Relaxed crystal structures

Ba2HfReN5 (P4/nmm), relaxed in r2SCAN:
{"group": "P4/nmm", "origin": 2, "cell": {"a": 7.316, "c": 5.94}, "sites": [["Ba", "4d", 0, 0, 0], ["Hf", "2c", 0.25, 0.25, 0.4625], ["Re", "2b", 0.75, 0.25, 0.5], ["N", "2c", 0.25, 0.25, 0.7869], ["N", "8i", 0.25, 0.5417, 0.3336]]}

Ba2HfReN5 (Imma), relaxed in r2SCAN:
{"group": "Imma", "cell": {"a": 6.028, "b": 15.605, "c": 6.362}, "sites": [["Ba", "8h", 0, 0.1157, 0.5119], ["Hf", "4a", 0, 0, 0], ["Re", "4e", 0, 0.25, 0.0765], ["N", "4c", 0.25, 0.25, 0.25], ["N", "8g", 0.25, 0.0086, 0.25], ["N", "8h", 0, 0.1511, 0.9366]]}

Ba2HfReN5 (P21/m), relaxed in r2SCAN:
{"group": "P2_1/m", "cell": {"a": 7.68, "b": 6.025, "c": 7.602, "beta": 121.67}, "sites": [["Ba", "2e", 0.3768, 0.75, 0.244], ["Ba", "2e", 0.8459, 0.75, 0.2156], ["Hf", "2e", 0.0991, 0.25, 0.2108], ["Re", "2e", 0.3231, 0.75, 0.652], ["N", "2a", 0, 0, 0], ["N", "2e", 0.6012, 0.75, 0.783], ["N", "2e", 0.2197, 0.75, 0.8201], ["N", "4f", 0.2313, 0.505, 0.4899]]}

Ba2HfReN5 (I4/mmm), relaxed in r2SCAN:
{"group": "I4/mmm", "cell": {"a": 12.421, "c": 7.802}, "sites": [["Ba", "4e", 0, 0, 0.2538], ["Ba", "4d", 0, 0.5, 0.25], ["Ba", "8f", 0.25, 0.25, 0.25], ["Hf", "8i", 0.2303, 0, 0], ["Re", "8j", 0.2078, 0.5, 0], ["N", "8h", 0.1264, 0.1264, 0], ["N", "16l", 0.3796, 0.1235, 0], ["N", "16n", 0, 0.2212, 0.2966]]}

Ba2HfReN5 (Cmcm), relaxed in r2SCAN:
{"group": "Cmcm", "cell": {"a": 6.018, "b": 10.698, "c": 20.106}, "sites": [["Ba", "4a", 0, 0, 0], ["Ba", "4c", 0, 0.3689, 0.25], ["Ba", "8f", 0, 0.6731, 0.1342], ["Hf", "8f", 0, 0.0268, 0.175], ["Re", "8f", 0, 0.3401, 0.084], ["N", "8f", 0, 0.3505, 0.9973], ["N", "8f", 0, 0.1757, 0.1123], ["N", "16h", 0.2504, 0.4112, 0.1195], ["N", "8g", 0.229, 0.0549, 0.25]]}

Ba2HfReN5 (Pbcn), relaxed in r2SCAN:
{"group": "Pbcn", "cell": {"a": 5.98, "b": 15.634, "c": 13.25}, "sites": [["Ba", "8d", 0.25, 0.2414, 0.3343], ["Ba", "8d", 0.2465, 0.1004, 0.0684], ["Hf", "8d", 0.2304, 0.0182, 0.3087], ["Re", "8d", 0.2051, 0.3812, 0.088], ["N", "4c", 0, 0.1064, 0.25], ["N", "4c", 0.5, 0.0779, 0.25], ["N", "8d", 0.2419, 0.4122, 0.9542], ["N", "8d", 0.2664, 0.2695, 0.1104], ["N", "8d", 0.9173, 0.4009, 0.1232], ["N", "8d", 0.3818, 0.4488, 0.1632]]}

Ba2HfReN5 (Pnma), relaxed in r2SCAN:
{"group": "Pnma", "cell": {"a": 13.402, "b": 6.019, "c": 7.501}, "sites": [["Ba", "4c", 0.1861, 0.75, -0.0137], ["Ba", "4c", 0.9375, 0.75, 0.3062], ["Hf", "4c", 0.0587, 0.25, 0.1566], ["Re", "4c", 0.1621, 0.75, 0.482], ["N", "4a", 0, 0, 0], ["N", "4c", 0.2959, 0.75, 0.5252], ["N", "4c", 0.0857, 0.75, 0.6836], ["N", "8d", 0.128, 0.504, 0.3595]]}

Ba2HfReN5 (Pnma), relaxed in r2SCAN:
{"group": "Pnma", "cell": {"a": 26.743, "b": 6.022, "c": 7.473}, "sites": [["Ba", "4c", 0.2184, 0.75, 0.7299], ["Ba", "4c", 0.1565, 0.25, 0.4344], ["Ba", "4c", 0.0329, 0.25, 0.7182], ["Ba", "4c", 0.0921, 0.75, 0.0545], ["Hf", "4c", 0.1539, 0.25, 0.9006], ["Hf", "4c", 0.0962, 0.75, 0.5915], ["Re", "4c", 0.2056, 0.75, 0.2261], ["Re", "4c", 0.0422, 0.25, 0.26], ["N", "8d", 0.1262, 0.001, 0.7404], ["N", "4c", 0.2725, 0.75, 0.2719], ["N", "4c", 0.1669, 0.75, 0.4275], ["N", "8d", 0.1887, 0.5033, 0.1036], ["N", "4c", 0.0786, 0.25, 0.0541], ["N", "4c", 0.9743, 0.25, 0.2316], ["N", "8d", 0.0599, 0.4945, 0.3861]]}

Ba2HfReN5 (Imma), relaxed in r2SCAN:
{"group": "Imma", "cell": {"a": 6.086, "b": 7.569, "c": 13.193}, "sites": [["Ba", "8h", 0, 0, 0.1346], ["Hf", "4e", 0, 0.25, 0.3513], ["Re", "4e", 0, 0.25, 0.579], ["N", "4c", 0.25, 0.25, 0.25], ["N", "8h", 0, 0.0502, 0.6556], ["N", "8i", 0.2358, 0.25, 0.4946]]}

Ba2HfReN5 (C2/m), relaxed in r2SCAN:
{"group": "C2/m", "cell": {"a": 14.629, "b": 7.411, "c": 6.725, "beta": 120.24}, "sites": [["Ba", "4f", 0.25, 0.25, 0.5], ["Ba", "4h", 0, 0.245, 0.5], ["Hf", "4i", 0.0997, 0, -0.0007], ["Re", "4i", 0.3141, 0, 0.0118], ["N", "4i", 0.0551, 0, 0.2461], ["N", "4i", 0.3169, 0, 0.2885], ["N", "4i", 0.1786, 0, 0.7739], ["N", "8j", 0.1225, 0.2967, 0.0082]]}

Ba2HfReN5 (P21/c), relaxed in r2SCAN:
{"group": "P2_1/c", "cell": {"a": 6.041, "b": 7.415, "c": 15.812, "beta": 117.72}, "sites": [["Ba", "4e", 0.1301, 0.243, 0.3119], ["Ba", "4e", 0.3457, 0.7622, 0.943], ["Hf", "4e", 0.2092, 0.01, 0.602], ["Re", "4e", 0.3774, 0.5043, 0.6885], ["N", "4e", 0.1755, 0.0364, 0.4678], ["N", "4e", 0.1827, 0.1967, 0.1339], ["N", "4e", 0.307, 0.7073, 0.6147], ["N", "4e", 0.2957, 0.5424, 0.2694], ["N", "4e", 0.3587, 0.5511, 0.7971]]}

Ba2HfReN5 (Cmcm), relaxed in r2SCAN:
{"group": "Cmcm", "cell": {"a": 7.69, "b": 12.955, "c": 6.025}, "sites": [["Ba", "8g", 0.2423, 0.3849, 0.25], ["Hf", "4c", 0, 0.1054, 0.25], ["Re", "4c", 0, 0.6737, 0.25], ["N", "4a", 0, 0, 0], ["N", "8f", 0, 0.2451, 0.5049], ["N", "8g", 0.2007, 0.5989, 0.25]]}
